Relaxed crystal structures

V2Al2C (R-3m), relaxed in r2SCAN:
{"group": "R-3m", "cell": {"a": 2.879, "c": 26.709}, "sites": [["V", "6c", 0, 0, 0.3754], ["Al", "6c", 0, 0, 0.2104], ["C", "3a", 0, 0, 0]]}

Ti2AlC (P63/mmc), relaxed in r2SCAN:
{"group": "P6_3/mmc", "cell": {"a": 3.056, "c": 27.488}, "sites": [["Ti", "4f", "1/3", "2/3", 0.0839], ["Ti", "4e", 0, 0, 0.1672], ["Al", "2a", 0, 0, 0], ["Al", "2c", "1/3", "2/3", 0.25], ["C", "4f", "1/3", "2/3", 0.6254]]}

Ti2AlC (R-3m), relaxed in r2SCAN:
{"group": "R-3m", "cell": {"a": 3.037, "c": 41.601}, "sites": [["Ti", "3a", 0, 0, 0], ["Ti", "3b", 0, 0, 0.5], ["Ti", "6c", 0, 0, 0.3907], ["Al", "6c", 0, 0, 0.1128], ["C", "6c", 0, 0, 0.3021]]}
